Relaxed structures from a DFT study of these cases:
- bis(ethylcyclopentadienyl)ruthenium adsorbed on a full inhibitor layer of pyrrole (bound by pyrrole → C4H4N* + ½ H2; 3.9 per nm²) on bare TiN(100)
- the reaction [C4H4N]* + Ru(EtCp)2 → EtCp* + [C4H4N]Ru(EtCp)* (Ru(EtCp)2 = bis(ethylcyclopentadienyl)ruthenium) at a full inhibitor layer of pyrrole (bound by pyrrole → C4H4N* + ½ H2; 3.9 per nm²) on bare TiN(100)
- bis(ethylcyclopentadienyl)ruthenium adsorbed on a full inhibitor layer of pyrrole (bound by pyrrole → C4H4N* + ½ H2; 3.9 per nm²), less one molecule per cell, on bare TiN(100)

They can include metastable forms and reference structures, such as a clean host or a free molecule. Learned potentials proposed many of the starting structures, and made any amorphous part.

A slab (C42H46N87RuTi80), relaxed in r2SCAN+rVV10 with the first 80 atoms held:
256
Lattice="13.3585 0 0 0 13.3585 0 0 0 30" pbc="T T F"
N 0 0 6
N 6.679 0 6
Ti 4.676 0.668 6
Ti 11.355 0.668 6
N 2.672 1.336 6
N 9.351 1.336 6
Ti 0.668 2.004 6
Ti 7.347 2.004 6
N 5.343 2.672 6
N 12.023 2.672 6
Ti 3.34 3.34 6
Ti 10.019 3.34 6
N 1.336 4.008 6
N 8.015 4.008 6
Ti 6.011 4.676 6
Ti 12.691 4.676 6
N 4.008 5.343 6
N 10.687 5.343 6
Ti 2.004 6.011 6
Ti 8.683 6.011 6
N 0 6.679 6
N 6.679 6.679 6
Ti 4.676 7.347 6
Ti 11.355 7.347 6
N 2.672 8.015 6
N 9.351 8.015 6
Ti 0.668 8.683 6
Ti 7.347 8.683 6
N 5.343 9.351 6
N 12.023 9.351 6
Ti 3.34 10.019 6
Ti 10.019 10.019 6
N 1.336 10.687 6
N 8.015 10.687 6
Ti 6.011 11.355 6
Ti 12.691 11.355 6
N 4.008 12.023 6
N 10.687 12.023 6
Ti 2.004 12.691 6
Ti 8.683 12.691 6
Ti 0 0 8.112
Ti 6.679 0 8.112
N 4.676 0.668 8.112
N 11.355 0.668 8.112
Ti 2.672 1.336 8.112
Ti 9.351 1.336 8.112
N 0.668 2.004 8.112
N 7.347 2.004 8.112
Ti 5.343 2.672 8.112
Ti 12.023 2.672 8.112
N 3.34 3.34 8.112
N 10.019 3.34 8.112
Ti 1.336 4.008 8.112
Ti 8.015 4.008 8.112
N 6.011 4.676 8.112
N 12.691 4.676 8.112
Ti 4.008 5.343 8.112
Ti 10.687 5.343 8.112
N 2.004 6.011 8.112
N 8.683 6.011 8.112
Ti 0 6.679 8.112
Ti 6.679 6.679 8.112
N 4.676 7.347 8.112
N 11.355 7.347 8.112
Ti 2.672 8.015 8.112
Ti 9.351 8.015 8.112
N 0.668 8.683 8.112
N 7.347 8.683 8.112
Ti 5.343 9.351 8.112
Ti 12.023 9.351 8.112
N 3.34 10.019 8.112
N 10.019 10.019 8.112
Ti 1.336 10.687 8.112
Ti 8.015 10.687 8.112
N 6.011 11.355 8.112
N 12.691 11.355 8.112
Ti 4.008 12.023 8.112
Ti 10.687 12.023 8.112
N 2.004 12.691 8.112
N 8.683 12.691 8.112
Ti 4.679 0.68 10.244
Ti 11.34 0.664 10.228
N 2.668 1.333 10.24
Ti 0.656 1.987 10.219
Ti 7.345 1.994 10.231
N 12.016 2.678 10.24
Ti 3.345 3.337 10.221
Ti 9.999 3.317 10.222
N 1.329 4.005 10.246
N 8.011 4.007 10.248
Ti 6.005 4.638 10.235
Ti 12.684 4.701 10.219
N 4.012 5.349 10.244
N 10.683 5.342 10.246
Ti 1.993 6.01 10.197
Ti 8.694 6.029 10.197
N 6.678 6.668 10.247
Ti 4.689 7.376 10.233
Ti 11.365 7.351 10.218
N 2.675 8.017 10.244
Ti 7.356 8.682 10.224
Ti 3.347 10.027 10.228
Ti 10.02 10.003 10.233
Ti 5.993 11.323 10.24
Ti 12.713 11.384 10.234
Ti 1.992 12.674 10.224
Ti 8.688 12.716 10.235
N 13.352 0.006 10.253
N 9.346 1.335 10.26
N 5.341 2.663 10.257
N 0.004 6.689 10.259
N 9.359 8.016 10.263
Ti 0.671 8.692 10.25
N 5.35 9.347 10.254
N 12.031 9.363 10.258
N 1.339 10.684 10.267
N 8.018 10.692 10.251
N 4.006 12.026 10.27
N 10.688 12.017 10.253
N 6.673 13.346 10.253
Ti 2.662 1.355 12.241
Ti 11.999 2.681 12.232
Ti 4.007 5.33 12.242
N 2.036 5.998 12.23
N 8.666 5.977 12.207
Ti 2.677 8.012 12.247
N 1.993 12.717 12.243
N 11.34 0.673 12.33
N 0.653 2.036 12.298
N 7.347 1.994 12.34
N 3.314 3.349 12.323
N 10.015 3.357 12.312
Ti 1.322 4.029 12.288
Ti 8.012 4.001 12.261
N 12.65 4.677 12.303
Ti 10.665 5.351 12.3
Ti 6.697 6.673 12.255
N 11.392 7.367 12.3
N 7.38 8.668 12.311
Ti 12.037 9.357 12.263
N 3.369 9.985 12.28
Ti 8.018 10.666 12.251
Ti 10.682 12.028 12.254
Ti 6.678 13.355 12.251
N 4.662 0.657 12.362
N 6.01 4.674 12.365
Ti 0.008 6.666 12.399
N 4.677 7.331 12.351
Ti 9.379 8.017 12.409
N 0.68 8.692 12.396
N 10.023 10.014 12.375
Ti 1.329 10.722 12.437
N 6.013 11.354 12.378
N 12.69 11.369 12.39
Ti 4.008 11.997 12.36
N 8.677 12.679 12.369
Ti 13.357 0.033 12.471
Ti 9.345 1.339 12.503
Ti 5.323 2.668 12.471
Ti 5.35 9.341 12.466
N 9.438 7.299 14.416
N 1.909 11.031 14.406
H 2.954 12.893 14.413
N 0.211 0.295 14.474
N 9.445 1.53 14.525
H 1.406 2.084 14.528
N 5.175 2.646 14.51
N 0.526 6.196 14.457
N 5.538 9.252 14.499
C 10.268 6.199 14.608
H 11.346 6.316 14.6
H 13.199 4.164 14.675
C 0.683 4.839 14.734
C 3.015 11.846 14.692
H 11.562 1.332 14.84
H 1.816 7.851 14.836
H 4.825 0.576 14.925
H 5.446 4.725 14.911
C 1.663 6.785 14.928
C 8.209 6.916 14.863
H 4.41 7.496 14.897
H 7.39 7.625 14.876
H 6.791 10.941 14.901
H 7.392 1.894 15.035
C 1.027 1.241 15.08
H 9.557 9.77 15.143
C 9.545 5.138 15.154
H 12.552 11.94 15.248
C 4.923 1.569 15.334
C 10.612 1.628 15.257
C 5.256 3.748 15.328
C 8.223 5.594 15.313
C 5.069 8.242 15.304
C 6.356 10.028 15.286
C 8.415 1.877 15.375
C 1.899 4.607 15.372
H 11.945 8.508 15.376
H 1.025 9.414 15.411
C 1.827 10.135 15.403
H 9.945 4.183 15.465
C 2.531 5.858 15.49
C 13.18 12.79 15.467
H 2.266 3.668 15.758
H 7.41 5.044 15.761
C 10.331 10.007 15.856
C 3.56 11.438 15.921
H 3.47 6.053 15.981
C 11.595 9.339 15.977
C 1.148 0.968 16.424
C 2.819 10.345 16.364
H 4.374 11.92 16.441
H 9.366 12.86 16.37
C 4.858 1.981 16.648
C 10.322 2.013 16.552
C 8.916 2.17 16.627
C 5.069 3.383 16.645
C 5.569 8.377 16.583
C 6.403 9.521 16.571
H 8.216 11.562 16.614
C 0.372 13.171 16.673
C 10.238 11.005 16.876
C 9.134 12.002 17.011
H 1.73 1.532 17.136
C 12.284 9.921 17.091
H 11.044 2.139 17.345
H 13.063 6.991 17.336
H 2.966 9.775 17.268
H 10.199 6.118 17.423
H 5.355 7.735 17.425
H 6.973 9.92 17.396
H 4.681 1.349 17.504
H 8.332 2.463 17.486
H 5.082 4.043 17.5
H 13.265 9.651 17.453
C 11.444 10.937 17.643
H 0.242 12.669 17.618
H 12.438 5.388 17.718
H 7.936 7.528 17.674
Ru 10.464 9.006 17.801
C 13 6.234 18.121
C 10.023 6.892 18.152
H 0.65 5.883 18.34
C 8.817 7.641 18.285
C 8.901 12.5 18.43
H 11.681 11.558 18.493
H 8.051 13.182 18.461
H 9.771 13.046 18.802
C 10.96 7.349 19.131
H 8.71 11.665 19.109
C 12.333 6.803 19.37
C 8.994 8.569 19.355
H 8.257 9.269 19.719
H 12.956 7.593 19.8
C 10.314 8.391 19.874
H 12.268 6.017 20.134
H 10.755 8.942 20.692

A slab (C42H46N87RuTi80), relaxed in r2SCAN+rVV10 with the first 80 atoms held:
256
Lattice="13.3585 0 0 0 13.3585 0 0 0 30" pbc="T T F"
N 0 0 6
N 6.679 0 6
Ti 4.676 0.668 6
Ti 11.355 0.668 6
N 2.672 1.336 6
N 9.351 1.336 6
Ti 0.668 2.004 6
Ti 7.347 2.004 6
N 5.343 2.672 6
N 12.023 2.672 6
Ti 3.34 3.34 6
Ti 10.019 3.34 6
N 1.336 4.008 6
N 8.015 4.008 6
Ti 6.011 4.676 6
Ti 12.691 4.676 6
N 4.008 5.343 6
N 10.687 5.343 6
Ti 2.004 6.011 6
Ti 8.683 6.011 6
N 0 6.679 6
N 6.679 6.679 6
Ti 4.676 7.347 6
Ti 11.355 7.347 6
N 2.672 8.015 6
N 9.351 8.015 6
Ti 0.668 8.683 6
Ti 7.347 8.683 6
N 5.343 9.351 6
N 12.023 9.351 6
Ti 3.34 10.019 6
Ti 10.019 10.019 6
N 1.336 10.687 6
N 8.015 10.687 6
Ti 6.011 11.355 6
Ti 12.691 11.355 6
N 4.008 12.023 6
N 10.687 12.023 6
Ti 2.004 12.691 6
Ti 8.683 12.691 6
Ti 0 0 8.112
Ti 6.679 0 8.112
N 4.676 0.668 8.112
N 11.355 0.668 8.112
Ti 2.672 1.336 8.112
Ti 9.351 1.336 8.112
N 0.668 2.004 8.112
N 7.347 2.004 8.112
Ti 5.343 2.672 8.112
Ti 12.023 2.672 8.112
N 3.34 3.34 8.112
N 10.019 3.34 8.112
Ti 1.336 4.008 8.112
Ti 8.015 4.008 8.112
N 6.011 4.676 8.112
N 12.691 4.676 8.112
Ti 4.008 5.343 8.112
Ti 10.687 5.343 8.112
N 2.004 6.011 8.112
N 8.683 6.011 8.112
Ti 0 6.679 8.112
Ti 6.679 6.679 8.112
N 4.676 7.347 8.112
N 11.355 7.347 8.112
Ti 2.672 8.015 8.112
Ti 9.351 8.015 8.112
N 0.668 8.683 8.112
N 7.347 8.683 8.112
Ti 5.343 9.351 8.112
Ti 12.023 9.351 8.112
N 3.34 10.019 8.112
N 10.019 10.019 8.112
Ti 1.336 10.687 8.112
Ti 8.015 10.687 8.112
N 6.011 11.355 8.112
N 12.691 11.355 8.112
Ti 4.008 12.023 8.112
Ti 10.687 12.023 8.112
N 2.004 12.691 8.112
N 8.683 12.691 8.112
Ti 4.692 0.699 10.245
Ti 11.365 0.669 10.217
Ti 0.656 2.004 10.229
Ti 7.33 1.999 10.217
Ti 3.344 3.339 10.224
N 8.018 4.005 10.249
Ti 6.004 4.641 10.23
Ti 12.682 4.683 10.232
Ti 1.993 6.015 10.203
Ti 8.695 6.029 10.209
N 6.679 6.669 10.247
Ti 11.359 7.337 10.217
Ti 4.689 7.382 10.242
Ti 0.675 8.687 10.228
Ti 7.352 8.677 10.22
N 12.028 9.355 10.244
Ti 3.328 10.023 10.231
Ti 10.012 9.991 10.217
N 8.017 10.689 10.237
Ti 6.003 11.326 10.235
Ti 12.73 11.366 10.215
N 10.69 12.013 10.239
Ti 1.982 12.684 10.231
Ti 8.678 12.721 10.213
N 0 0.006 10.26
N 2.668 1.335 10.257
N 9.349 1.335 10.251
N 5.337 2.673 10.256
N 12.021 2.673 10.262
Ti 10.017 3.31 10.25
N 1.333 4.012 10.26
N 10.681 5.332 10.26
N 4.012 5.354 10.25
N -0.001 6.682 10.253
N 2.676 8.015 10.253
N 9.356 8.01 10.257
N 5.344 9.353 10.256
N 1.343 10.686 10.254
N 4.006 12.034 10.253
N 6.674 13.35 10.257
N 2.04 6.017 12.246
Ti 12.034 9.35 12.234
Ti 8.018 10.668 12.227
Ti 4.011 12.028 12.245
Ti 10.684 12.012 12.217
Ti 6.69 0.014 12.295
N 11.331 0.643 12.289
Ti 2.657 1.363 12.263
N 0.683 2.045 12.298
N 7.32 2.013 12.285
Ti 12.021 2.65 12.308
N 3.315 3.359 12.318
Ti 1.33 4.049 12.309
Ti 8.011 3.984 12.251
N 6.018 4.681 12.345
N 12.66 4.673 12.32
Ti 4.017 5.341 12.251
Ti 10.666 5.343 12.309
N 8.663 5.968 12.257
Ti 6.7 6.682 12.251
N 11.381 7.359 12.301
Ti 2.67 8.008 12.271
N 0.662 8.677 12.318
N 7.374 8.673 12.312
N 3.341 10.026 12.328
N 6.021 11.363 12.348
N 12.686 11.354 12.346
N 2.006 12.709 12.337
N 8.696 12.656 12.283
N 4.67 0.669 12.387
Ti 9.348 1.307 12.414
N 10.01 3.326 12.396
Ti 13.35 6.677 12.401
N 4.684 7.344 12.377
Ti 9.381 8.027 12.417
N 10.026 10.015 12.376
Ti 13.348 13.349 12.433
Ti 5.328 2.678 12.486
Ti 5.349 9.354 12.459
Ti 1.334 10.699 12.472
N 13.207 0.471 14.439
N 8.937 1.103 14.432
N 0.409 6.369 14.433
N 9.447 7.452 14.407
N 5.136 2.854 14.515
N 5.49 9.424 14.499
N 1.348 10.677 14.488
H 11.292 1.423 14.623
H 0.108 4.243 14.586
H 11.357 6.489 14.647
H 8.04 12.516 14.592
C 0.798 5.066 14.714
H 5.898 4.828 14.836
C 10.287 6.421 14.8
H 6.184 11.421 14.847
C 7.997 0.191 14.9
C 12.344 1.477 14.86
H 7.429 7.919 14.902
H 3.454 10.519 14.871
H 12.617 10.826 14.942
H 4.259 0.968 15.009
H 9.424 3.078 15.039
C 1.378 7.173 14.977
C 8.246 7.22 15.012
H 4.803 7.465 14.97
H 1.281 8.252 14.951
H 1.811 13.277 15.049
C 0.994 0.618 15.168
C 8.819 2.205 15.23
C 5.385 3.983 15.267
C 5.918 10.474 15.287
C 2.466 10.596 15.294
C 0.256 10.675 15.328
C 4.52 1.958 15.354
C 1.99 5.057 15.429
C 5.155 8.406 15.36
C 2.361 6.406 15.595
C 9.611 5.578 15.679
H 2.501 4.186 15.81
C 8.302 6.076 15.802
C 12.945 2.208 15.879
C 7.338 0.718 16.002
H 11.437 9.151 16.041
C 0.874 1.676 16.061
H 8.835 9.919 16.05
C 7.859 2.007 16.211
H 10.048 4.754 16.222
H 3.2 6.786 16.154
H 7.511 5.689 16.425
H 12.483 3 16.451
H 6.586 0.217 16.591
C 4.399 2.494 16.621
C 4.956 3.795 16.564
C 5.846 10.125 16.62
C 2.087 10.546 16.618
C 0.672 10.591 16.639
C 5.362 8.796 16.667
H 1.622 1.997 16.768
C 10.766 9.14 16.887
C 9.397 9.54 16.889
H 7.558 2.715 16.967
H 12.383 6.475 17.035
H 12.315 12.698 17.015
H 9.687 13.295 17.014
H 5.035 4.507 17.373
H 3.981 2 17.485
H 5.184 8.198 17.549
H 2.756 10.47 17.461
H 0.02 10.581 17.497
H 6.107 10.758 17.454
C 11.639 12.593 17.849
C 10.251 12.909 17.85
C 12.426 6.533 18.125
H 13.236 8.522 18.148
C 11.107 8.661 18.191
C 8.877 9.309 18.197
Ru 10.48 10.782 18.314
H 11.579 5.972 18.526
H 13.348 6.048 18.451
H 7.861 9.483 18.511
C 12.386 7.995 18.586
H 7.659 12.795 18.726
C 9.931 8.774 18.998
C 11.984 12.135 19.157
C 9.721 12.652 19.155
H 12.968 11.842 19.489
C 8.316 12.921 19.591
H 12.498 8.048 19.672
H 8.234 0.619 19.878
H 9.854 8.477 20.033
C 10.805 12.174 19.962
H 7.936 10.989 20.484
C 7.84 12.046 20.742
H 10.746 11.902 21.004
H 6.797 12.252 20.984
H 8.428 12.221 21.645

A slab (C28H28N87Ti80), relaxed in r2SCAN+rVV10 with the first 80 atoms held:
223
Lattice="13.3585 0 0 0 13.3585 0 0 0 25" pbc="T T F"
N 0 0 6
N 6.679 0 6
Ti 4.676 0.668 6
Ti 11.355 0.668 6
N 2.672 1.336 6
N 9.351 1.336 6
Ti 0.668 2.004 6
Ti 7.347 2.004 6
N 5.343 2.672 6
N 12.023 2.672 6
Ti 3.34 3.34 6
Ti 10.019 3.34 6
N 1.336 4.008 6
N 8.015 4.008 6
Ti 6.011 4.676 6
Ti 12.691 4.676 6
N 4.008 5.343 6
N 10.687 5.343 6
Ti 2.004 6.011 6
Ti 8.683 6.011 6
N 0 6.679 6
N 6.679 6.679 6
Ti 4.676 7.347 6
Ti 11.355 7.347 6
N 2.672 8.015 6
N 9.351 8.015 6
Ti 0.668 8.683 6
Ti 7.347 8.683 6
N 5.343 9.351 6
N 12.023 9.351 6
Ti 3.34 10.019 6
Ti 10.019 10.019 6
N 1.336 10.687 6
N 8.015 10.687 6
Ti 6.011 11.355 6
Ti 12.691 11.355 6
N 4.008 12.023 6
N 10.687 12.023 6
Ti 2.004 12.691 6
Ti 8.683 12.691 6
Ti 0 0 8.112
Ti 6.679 0 8.112
N 4.676 0.668 8.112
N 11.355 0.668 8.112
Ti 2.672 1.336 8.112
Ti 9.351 1.336 8.112
N 0.668 2.004 8.112
N 7.347 2.004 8.112
Ti 5.343 2.672 8.112
Ti 12.023 2.672 8.112
N 3.34 3.34 8.112
N 10.019 3.34 8.112
Ti 1.336 4.008 8.112
Ti 8.015 4.008 8.112
N 6.011 4.676 8.112
N 12.691 4.676 8.112
Ti 4.008 5.343 8.112
Ti 10.687 5.343 8.112
N 2.004 6.011 8.112
N 8.683 6.011 8.112
Ti 0 6.679 8.112
Ti 6.679 6.679 8.112
N 4.676 7.347 8.112
N 11.355 7.347 8.112
Ti 2.672 8.015 8.112
Ti 9.351 8.015 8.112
N 0.668 8.683 8.112
N 7.347 8.683 8.112
Ti 5.343 9.351 8.112
Ti 12.023 9.351 8.112
N 3.34 10.019 8.112
N 10.019 10.019 8.112
Ti 1.336 10.687 8.112
Ti 8.015 10.687 8.112
N 6.011 11.355 8.112
N 12.691 11.355 8.112
Ti 4.008 12.023 8.112
Ti 10.687 12.023 8.112
N 2.004 12.691 8.112
N 8.683 12.691 8.112
Ti 4.688 0.702 10.242
Ti 11.364 0.669 10.217
N 9.349 1.335 10.249
Ti 0.659 2.004 10.227
Ti 7.333 2.002 10.216
Ti 3.345 3.338 10.225
Ti 10.015 3.311 10.249
Ti 6.005 4.641 10.231
Ti 12.683 4.683 10.231
Ti 1.994 6.012 10.2
Ti 8.695 6.032 10.214
N 6.68 6.67 10.25
Ti 11.359 7.339 10.217
Ti 4.691 7.384 10.242
Ti 0.674 8.686 10.228
Ti 7.353 8.679 10.222
N 12.028 9.355 10.244
Ti 3.325 10.023 10.231
Ti 10.012 9.99 10.219
N 8.018 10.691 10.24
Ti 6.002 11.321 10.232
Ti 12.729 11.365 10.215
N 10.689 12.013 10.239
Ti 1.98 12.681 10.232
Ti 8.681 12.723 10.215
N 0 0.006 10.259
N 2.668 1.334 10.258
N 5.338 2.673 10.255
N 12.021 2.673 10.259
N 1.334 4.011 10.259
N 8.019 4.008 10.25
N 10.681 5.333 10.26
N 4.013 5.353 10.25
N 0 6.681 10.254
N 2.676 8.015 10.252
N 9.357 8.011 10.258
N 5.342 9.353 10.257
N 1.342 10.685 10.255
N 4.005 12.033 10.251
N 6.673 13.35 10.25
N 2.043 6.016 12.235
Ti 12.035 9.348 12.237
Ti 8.017 10.672 12.232
Ti 4.009 12.027 12.242
Ti 10.682 12.015 12.216
Ti 6.686 0.011 12.268
N 11.334 0.645 12.289
Ti 2.658 1.362 12.266
N 0.684 2.046 12.295
N 7.323 2.008 12.285
Ti 12.024 2.65 12.3
N 3.32 3.356 12.326
Ti 1.333 4.047 12.313
Ti 8.011 3.984 12.254
N 6.018 4.681 12.347
N 12.66 4.671 12.315
Ti 4.018 5.339 12.251
Ti 10.665 5.347 12.307
N 8.665 5.978 12.275
Ti 6.701 6.686 12.253
N 11.383 7.356 12.302
Ti 2.67 8.007 12.268
N 0.663 8.671 12.316
N 7.374 8.677 12.312
N 3.337 10.026 12.335
N 6.018 11.365 12.346
N 12.684 11.354 12.339
N 2.005 12.702 12.341
N 8.689 12.663 12.304
N 4.67 0.667 12.381
Ti 9.348 1.311 12.428
N 10.014 3.329 12.386
Ti 13.35 6.672 12.399
N 4.683 7.345 12.373
Ti 9.385 8.03 12.428
N 10.026 10.019 12.372
Ti 13.351 13.345 12.433
Ti 5.333 2.674 12.491
Ti 5.345 9.36 12.462
Ti 1.328 10.696 12.485
N 13.249 0.452 14.436
N 9.011 1.183 14.44
N 0.44 6.311 14.422
N 9.498 7.525 14.439
N 5.204 2.812 14.522
N 5.479 9.429 14.497
N 1.251 10.625 14.502
H 11.336 1.404 14.65
H 0.163 4.18 14.561
C 0.852 5.007 14.671
H 11.364 6.473 14.667
H 8.236 12.56 14.729
H 5.899 4.813 14.848
C 10.292 6.454 14.828
C 12.391 1.451 14.876
H 9.425 3.215 14.911
H 4.77 7.471 14.932
H 7.504 8.082 14.939
H 12.493 10.676 14.857
H 6.239 11.399 14.878
H 4.409 0.889 15.019
C 1.405 7.116 14.964
H 1.294 8.193 14.958
H 3.341 10.496 14.985
H 1.869 13.269 15.001
C 8.222 0.228 15.059
C 1.056 0.61 15.132
C 8.289 7.35 15.051
C 8.9 2.319 15.2
C 5.431 3.943 15.281
C 5.154 8.392 15.339
C 5.963 10.444 15.299
C 0.117 10.53 15.284
C 4.647 1.883 15.369
C 2.057 5.002 15.366
C 2.329 10.508 15.36
C 2.411 6.351 15.551
H 2.586 4.132 15.728
C 9.58 5.642 15.705
C 8.294 6.2 15.834
C 13.015 2.194 15.872
C 0.954 1.673 16.022
H 3.25 6.732 16.109
C 7.65 0.758 16.203
H 9.974 4.791 16.24
C 8.08 2.097 16.291
H 12.563 2.988 16.448
H 7.486 5.844 16.454
C 4.531 2.405 16.641
C 5.037 3.727 16.584
C 5.42 8.735 16.648
C 5.94 10.051 16.622
C 0.466 10.351 16.604
H 1.719 2.001 16.706
C 1.883 10.345 16.653
H 7.005 0.237 16.893
H 7.809 2.818 17.045
H 5.107 4.434 17.398
H 13.142 10.253 17.433
H 4.15 1.888 17.509
H 5.264 8.114 17.518
H 2.509 10.221 17.524
H 6.253 10.644 17.467

A slab (C42H46N87RuTi80), relaxed in r2SCAN+rVV10 with the first 80 atoms held:
256
Lattice="13.3585 0 0 0 13.3585 0 0 0 30" pbc="T T F"
N 0 0 6
N 6.679 0 6
Ti 4.676 0.668 6
Ti 11.355 0.668 6
N 2.672 1.336 6
N 9.351 1.336 6
Ti 0.668 2.004 6
Ti 7.347 2.004 6
N 5.343 2.672 6
N 12.023 2.672 6
Ti 3.34 3.34 6
Ti 10.019 3.34 6
N 1.336 4.008 6
N 8.015 4.008 6
Ti 6.011 4.676 6
Ti 12.691 4.676 6
N 4.008 5.343 6
N 10.687 5.343 6
Ti 2.004 6.011 6
Ti 8.683 6.011 6
N 0 6.679 6
N 6.679 6.679 6
Ti 4.676 7.347 6
Ti 11.355 7.347 6
N 2.672 8.015 6
N 9.351 8.015 6
Ti 0.668 8.683 6
Ti 7.347 8.683 6
N 5.343 9.351 6
N 12.023 9.351 6
Ti 3.34 10.019 6
Ti 10.019 10.019 6
N 1.336 10.687 6
N 8.015 10.687 6
Ti 6.011 11.355 6
Ti 12.691 11.355 6
N 4.008 12.023 6
N 10.687 12.023 6
Ti 2.004 12.691 6
Ti 8.683 12.691 6
Ti 0 0 8.112
Ti 6.679 0 8.112
N 4.676 0.668 8.112
N 11.355 0.668 8.112
Ti 2.672 1.336 8.112
Ti 9.351 1.336 8.112
N 0.668 2.004 8.112
N 7.347 2.004 8.112
Ti 5.343 2.672 8.112
Ti 12.023 2.672 8.112
N 3.34 3.34 8.112
N 10.019 3.34 8.112
Ti 1.336 4.008 8.112
Ti 8.015 4.008 8.112
N 6.011 4.676 8.112
N 12.691 4.676 8.112
Ti 4.008 5.343 8.112
Ti 10.687 5.343 8.112
N 2.004 6.011 8.112
N 8.683 6.011 8.112
Ti 0 6.679 8.112
Ti 6.679 6.679 8.112
N 4.676 7.347 8.112
N 11.355 7.347 8.112
Ti 2.672 8.015 8.112
Ti 9.351 8.015 8.112
N 0.668 8.683 8.112
N 7.347 8.683 8.112
Ti 5.343 9.351 8.112
Ti 12.023 9.351 8.112
N 3.34 10.019 8.112
N 10.019 10.019 8.112
Ti 1.336 10.687 8.112
Ti 8.015 10.687 8.112
N 6.011 11.355 8.112
N 12.691 11.355 8.112
Ti 4.008 12.023 8.112
Ti 10.687 12.023 8.112
N 2.004 12.691 8.112
N 8.683 12.691 8.112
Ti 4.681 0.699 10.227
Ti 11.347 0.665 10.234
N 2.667 1.328 10.247
Ti 0.66 1.981 10.232
Ti 7.348 2.001 10.223
N 12.019 2.675 10.244
Ti 3.341 3.337 10.219
Ti 10.004 3.321 10.227
N 1.328 4.002 10.25
N 8.012 4.012 10.248
Ti 6.002 4.642 10.238
Ti 12.685 4.695 10.224
N 4.012 5.351 10.25
Ti 1.994 6.01 10.198
Ti 8.692 6.034 10.205
Ti 11.361 7.344 10.22
Ti 4.692 7.381 10.24
N 2.676 8.011 10.244
Ti 0.675 8.692 10.241
Ti 7.355 8.683 10.232
N 12.029 9.36 10.25
Ti 3.334 10.016 10.222
Ti 10.012 10.003 10.229
N 8.021 10.693 10.249
Ti 6.009 11.313 10.231
Ti 12.719 11.383 10.234
N 4.007 12.027 10.246
Ti 1.978 12.668 10.229
Ti 8.691 12.721 10.224
N 6.674 13.349 10.242
N 13.353 0.005 10.26
N 9.35 1.339 10.254
N 5.342 2.67 10.253
N 10.682 5.341 10.253
N 0.002 6.686 10.263
N 6.678 6.671 10.252
N 9.357 8.017 10.266
N 5.347 9.349 10.256
N 1.337 10.682 10.256
N 10.69 12.017 10.25
Ti 6.681 0.002 12.231
Ti 2.67 1.343 12.247
Ti 12.005 2.673 12.239
N 2.034 5.993 12.215
N 8.662 5.983 12.233
Ti 12.033 9.352 12.24
Ti 4.011 12.007 12.236
N 4.67 0.652 12.339
N 11.332 0.676 12.331
N 0.664 2.02 12.339
N 7.341 1.999 12.325
N 3.315 3.345 12.31
N 10.015 3.359 12.322
Ti 1.33 4.019 12.299
Ti 8.007 3.999 12.255
N 12.651 4.675 12.307
Ti 4.003 5.332 12.255
Ti 10.663 5.36 12.308
Ti 6.695 6.682 12.263
N 11.389 7.363 12.311
Ti 2.681 8.009 12.256
N 7.37 8.681 12.332
N 3.351 10.013 12.294
Ti 8.024 10.675 12.257
Ti 10.673 12.036 12.252
N 2.019 12.689 12.332
N 8.677 12.691 12.33
N 6.01 4.674 12.371
Ti 0.014 6.664 12.404
N 4.68 7.341 12.368
Ti 9.38 8.026 12.426
N 0.672 8.675 12.355
N 10.028 10.013 12.357
N 6.017 11.363 12.356
N 12.682 11.36 12.362
Ti 0.007 0.01 12.491
Ti 9.341 1.345 12.497
Ti 5.32 2.664 12.458
Ti 5.35 9.364 12.486
Ti 1.338 10.687 12.488
N 9.427 7.394 14.442
N 0.028 0.174 14.508
N 9.32 1.509 14.507
N 5.095 2.603 14.49
N 0.599 6.222 14.465
N 5.38 9.445 14.516
N 1.474 10.628 14.493
H 11.292 6.339 14.635
H 13.254 4.197 14.673
C 0.753 4.854 14.689
C 10.21 6.269 14.686
H 4.321 0.634 14.84
H 1.12 1.997 14.784
H 10.172 11.376 14.791
H 2.963 12.14 14.815
H 11.427 1.444 14.919
H 7.22 1.694 14.928
H 5.731 4.579 14.945
C 1.778 6.783 14.868
C 8.189 7.1 14.936
H 4.556 7.52 14.889
H 7.4 7.843 14.928
H 1.912 7.861 14.861
H 8.585 10.594 14.86
H 8.715 12.388 14.942
H 0.056 9.103 15.018
H 6.203 11.373 14.958
H 12.326 11.765 15.059
C 2.013 4.58 15.217
C 2.388 11.333 15.248
C 9.172 11.444 15.24
C 0.591 1.19 15.261
C 4.555 1.597 15.265
C 10.436 1.615 15.311
C 8.221 1.698 15.326
C 5.317 3.664 15.333
C 9.453 5.284 15.322
C 2.673 5.82 15.324
C 4.949 8.419 15.33
C 0.827 9.778 15.364
C 5.838 10.439 15.355
C 12.79 12.675 15.402
C 8.159 5.815 15.478
H 2.391 3.624 15.554
H 9.809 4.325 15.677
H 3.642 5.982 15.767
H 7.336 5.346 15.992
C 0.357 0.97 16.599
C 8.636 1.908 16.623
C 10.054 1.86 16.613
C 4.453 2.013 16.578
C 4.945 3.34 16.622
C 1.334 9.927 16.634
C 2.338 10.927 16.558
C 5.136 8.749 16.654
C 5.708 10.046 16.669
C 12.967 13.127 16.69
C 9.288 11.351 16.76
H 12.08 10.407 16.968
H 9.905 12.185 17.108
C 11.273 9.729 17.202
C 9.876 10.049 17.188
H 8.298 11.478 17.205
H 4.071 1.427 17.399
H 0.69 1.596 17.413
H 2.941 11.307 17.367
H 10.722 1.969 17.453
H 7.988 2.081 17.468
H 5.014 3.98 17.489
H 4.88 8.139 17.507
H 1.024 9.381 17.512
H 5.972 10.63 17.537
C 11.419 8.364 17.598
H 8.089 8.782 17.638
C 9.164 8.866 17.566
H 12.603 12.653 17.589
H 12.351 7.828 17.71
C 10.113 7.832 17.827
H 9.884 6.824 18.139
H 0.217 10.982 19.043
Ru 10.452 9.492 19.206
H 1.623 10.982 20.111
C 0.537 11.077 20.082
H 11.224 12.108 20.235
H 0.286 12.085 20.419
H 8.661 11.349 20.546
C 10.891 11.136 20.567
H 0.228 9.023 20.672
C 9.53 10.735 20.731
C 11.737 10.029 20.902
C 13.233 10.019 20.955
C 9.523 9.375 21.169
C 10.88 8.943 21.273
H 8.647 8.779 21.375
H 11.212 7.96 21.575
H 0.185 10.166 21.997
